Orthorhombic Hf5Ga6 from first principles

This crystal was derived from Ti5B6 (Cmmm; itself a constructed crystal) by replacing B by Ga, then replacing Ti by Hf.

How was it computed?
We optimised the atoms and lattice with plane-wave r2SCAN in VASP, keeping the symmetry. For comparison we relaxed it with PBEsol (GPAW) and the machine-learned potential PET-MAD-S 1.6.

Computing times, on virtual CPUs of a shared Intel Xeon server
Method | k-points | One run
r2SCAN (VASP) | 8×11×8 | not given
r2SCAN (GPAW) | 8×11×8 | 21 min on 8 CPUs
PBEsol (GPAW) | 8×11×8 | 7.5 min on 8 CPUs
PET-MAD-S 1.6 | n/a | under 1 s on 1 CPU
One run is the wall time to compute the 11-atom cell from scratch, at fixed geometry with those k-points, plus any analysis of its bands, orbitals and charges, which differs between methods.

The cell's proportions changed by 31% as it relaxed. The density of states is a broadened average over interpolated bands, and can be 20% or more from the value at the Fermi level itself.

Where are the atoms?
data_Hf5Ga6
_symmetry_space_group_name_H-M 'Cmmm'
_symmetry_Int_Tables_number 65
_cell_length_a 3.825
_cell_length_b 27.369
_cell_length_c 3.802
_cell_angle_alpha 90
_cell_angle_beta 90
_cell_angle_gamma 90
loop_
_atom_site_label
_atom_site_fract_x
_atom_site_fract_y
_atom_site_fract_z
Ga1 0 0.2794 0
Ga2 0 0.096 0.5
Ga3 0 0.4576 0.5
Hf1 0 0 0
Hf2 0 0.38 0
Hf3 0 0.1962 0.5

What does the calculation predict?
Property | r2SCAN | PBEsol | PET-MAD-S 1.6
Formation energy (eV/atom) | −0.543 | −0.488 | −0.532
Volume per atom (Å³) | 18.09 | 18.08 | 18.07
Bulk modulus (GPa) | n/a | n/a | 122
Density of states within 0.4 eV of E_F (states/eV per atom) | 0.43 | 0.50 | n/a

It has no band gap in r2SCAN, and the states at the Fermi level are mainly Hf d.

What is known of its stability?
At 0 K, PET-MAD-S 1.6 finds no imaginary vibration in a supercell of 44 atoms.